Relaxed surfaces of Na3PtAu2Sn3 (P-62m)

Miller indices refer to the conventional cell with roughly a = 7.6 Å, c = 4.0 Å. A slab's termination, or an adsorbate's site, needn't be the most stable one. Unless it was free, the lattice is the bulk crystal's, which may come from another functional.

A (10-10) slab with H added as an adsorbate (8 Au, 1 H, 12 Na, 4 Pt and 12 Sn atoms), relaxed in r2SCAN with the first 18 atoms held:
37
Lattice="-8.1113 0 0 -4.0556 -7.4894 0 0 0 26.5628" pbc="T T F"
Na -8.111 -2.097 6.197
Na -4.056 -2.097 6.197
Au -10.139 -7.399 6.951
Au -6.083 -7.399 6.951
Sn -10.139 -4.658 7.101
Sn -6.083 -4.658 7.101
Pt -8.111 -3.786 8.804
Pt -4.056 -3.786 8.804
Sn -6.083 -1.915 8.838
Sn -2.028 -1.915 8.838
Na -8.111 -6.793 8.897
Na -4.056 -6.793 8.897
Sn -10.139 -4.751 10.4
Sn -6.083 -4.751 10.4
Au -6.083 -0.035 10.987
Au -2.028 -0.035 10.987
Na -8.111 -2.27 11.427
Na -4.056 -2.27 11.427
Na -8.103 -6.004 12.641
Na -4.064 -6.004 12.641
Au -10.139 -3.767 13.058
Au -6.083 -3.764 13.116
Sn -6.083 -0.972 13.688
Sn -2.028 -0.971 13.665
Sn -10.139 -5.623 15.225
Na -8.175 -3.065 15.229
Na -3.992 -3.065 15.229
Pt -8.11 -7.486 15.289
Pt -4.057 -7.486 15.289
Sn -6.083 -5.655 15.255
Sn -2.028 -1.077 16.865
Sn -6.083 -0.968 16.893
Au -6.083 -3.692 17.134
Au -2.028 -3.707 17.46
Na -8.133 -5.93 17.969
Na -4.034 -5.93 17.969
H -10.139 -4.941 18.633

A (10-10) slab with H added as an adsorbate (8 Au, 1 H, 12 Na, 4 Pt and 12 Sn atoms), relaxed in r2SCAN with the first 18 atoms held:
37
Lattice="-8.1113 0 0 -4.0556 -7.4894 0 0 0 26.5628" pbc="T T F"
Na -8.111 -2.097 6.197
Na -4.056 -2.097 6.197
Au -10.139 -7.399 6.951
Au -6.083 -7.399 6.951
Sn -10.139 -4.658 7.101
Sn -6.083 -4.658 7.101
Pt -8.111 -3.786 8.804
Pt -4.056 -3.786 8.804
Sn -6.083 -1.915 8.838
Sn -2.028 -1.915 8.838
Na -8.111 -6.793 8.897
Na -4.056 -6.793 8.897
Sn -10.139 -4.751 10.4
Sn -6.083 -4.751 10.4
Au -6.083 -0.035 10.987
Au -2.028 -0.035 10.987
Na -8.111 -2.27 11.427
Na -4.056 -2.27 11.427
Na -8.129 -6.017 12.655
Na -4.038 -6.017 12.655
Au -10.139 -3.782 13.124
Au -6.083 -3.795 13.089
Sn -2.028 -0.987 13.588
Sn -6.083 -1.016 13.689
Sn -6.083 -5.694 15.22
Na -8.132 -3.066 15.192
Na -4.035 -3.066 15.192
Sn -10.139 -5.701 15.299
Pt -8.136 -0.073 15.281
Pt -4.03 -0.073 15.281
Sn -2.028 -0.998 16.955
Sn -6.083 -0.934 16.956
Au -6.083 -3.685 17.1
Au -2.028 -3.723 17.187
Na -8.046 -5.917 17.928
Na -4.121 -5.917 17.928
H -6.083 -7.345 18.406

A (10-10) slab (8 Au, 12 Na, 4 Pt and 12 Sn atoms), relaxed in r2SCAN with the first 18 atoms held:
36
Lattice="-8.1113 0 0 -4.0556 -7.4894 0 0 0 26.5628" pbc="T T F"
Na -8.111 -2.097 6.197
Na -4.056 -2.097 6.197
Au -10.139 -7.399 6.951
Au -6.083 -7.399 6.951
Sn -10.139 -4.658 7.101
Sn -6.083 -4.658 7.101
Pt -8.111 -3.786 8.804
Pt -4.056 -3.786 8.804
Sn -6.083 -1.915 8.838
Sn -2.028 -1.915 8.838
Na -8.111 -6.793 8.897
Na -4.056 -6.793 8.897
Sn -10.139 -4.751 10.4
Sn -6.083 -4.751 10.4
Au -6.083 -0.035 10.987
Au -2.028 -0.035 10.987
Na -8.111 -2.27 11.427
Na -4.056 -2.27 11.427
Na -8.11 -6.019 12.647
Na -4.057 -6.019 12.647
Au -10.139 -3.785 13.083
Au -6.083 -3.786 13.081
Sn -6.083 -1.003 13.672
Sn -2.028 -1.002 13.676
Sn -10.139 -5.666 15.238
Sn -6.083 -5.668 15.248
Na -8.106 -3.055 15.177
Na -4.061 -3.055 15.177
Pt -8.109 -0.045 15.265
Pt -4.058 -0.045 15.265
Sn -6.083 -0.925 16.963
Sn -2.028 -0.92 16.961
Au -6.083 -3.67 17.141
Au -2.028 -3.663 17.125
Na -8.134 -5.857 17.883
Na -4.033 -5.857 17.883

A (10-10) slab with CH3 added as an adsorbate (8 Au, 1 C, 3 H, 12 Na, 4 Pt and 12 Sn atoms), relaxed in r2SCAN with the first 18 atoms held:
40
Lattice="-8.1113 0 0 -4.0556 -7.4894 0 0 0 26.5628" pbc="T T F"
Na -8.111 -2.097 6.197
Na -4.056 -2.097 6.197
Au -10.139 -7.399 6.951
Au -6.083 -7.399 6.951
Sn -10.139 -4.658 7.101
Sn -6.083 -4.658 7.101
Pt -8.111 -3.786 8.804
Pt -4.056 -3.786 8.804
Sn -6.083 -1.915 8.838
Sn -2.028 -1.915 8.838
Na -8.111 -6.793 8.897
Na -4.056 -6.793 8.897
Sn -10.139 -4.751 10.4
Sn -6.083 -4.751 10.4
Au -6.083 -0.035 10.987
Au -2.028 -0.035 10.987
Na -8.111 -2.27 11.427
Na -4.056 -2.27 11.427
Na -8.124 -6.023 12.659
Na -4.043 -6.023 12.659
Au -10.139 -3.783 13.121
Au -6.084 -3.805 13.087
Sn -2.028 -0.986 13.592
Sn -6.083 -1.018 13.7
Sn -6.082 -5.701 15.246
Na -8.123 -3.067 15.188
Na -4.045 -3.067 15.182
Sn -10.141 -5.708 15.266
Pt -8.138 -0.086 15.31
Pt -4.029 -0.083 15.31
Sn -2.03 -1.002 16.982
Sn -6.083 -0.942 16.973
Au -6.078 -3.691 17.117
Au -2.035 -3.708 17.142
Na -8.132 -5.874 17.877
Na -4.033 -5.882 17.884
C -2.025 -0.018 19.029
H -6.091 -6.411 19.092
H -2.895 -0.394 19.572
H -1.144 -0.376 19.566

A (10-10) slab with CH3 added as an adsorbate (8 Au, 1 C, 3 H, 12 Na, 4 Pt and 12 Sn atoms), relaxed in r2SCAN with the first 18 atoms held:
40
Lattice="-8.1113 0 0 -4.0556 -7.4894 0 0 0 26.5628" pbc="T T F"
Na -8.111 -2.097 6.197
Na -4.056 -2.097 6.197
Au -10.139 -7.399 6.951
Au -6.083 -7.399 6.951
Sn -10.139 -4.658 7.101
Sn -6.083 -4.658 7.101
Pt -8.111 -3.786 8.804
Pt -4.056 -3.786 8.804
Sn -6.083 -1.915 8.838
Sn -2.028 -1.915 8.838
Na -8.111 -6.793 8.897
Na -4.056 -6.793 8.897
Sn -10.139 -4.751 10.4
Sn -6.083 -4.751 10.4
Au -6.083 -0.035 10.987
Au -2.028 -0.035 10.987
Na -8.111 -2.27 11.427
Na -4.056 -2.27 11.427
Na -8.112 -6.012 12.645
Na -4.055 -6.012 12.645
Au -10.139 -3.777 13.114
Au -6.084 -3.782 13.061
Sn -6.083 -0.986 13.655
Sn -2.028 -0.985 13.689
Sn -10.139 -5.676 15.239
Na -8.045 -3.093 15.226
Na -4.122 -3.093 15.226
Sn -6.084 -5.623 15.258
Pt -8.107 -0.017 15.288
Pt -4.06 -0.016 15.289
Sn -6.084 -1.136 16.827
Sn -2.028 -0.993 16.873
Au -2.028 -3.714 17.122
Au -6.083 -3.753 17.523
Na -8.12 -5.942 17.919
Na -4.045 -5.944 17.918
H -6.074 -6.053 19.3
C -6.083 -4.951 19.353
H -6.956 -4.668 19.95
H -5.221 -4.652 19.958
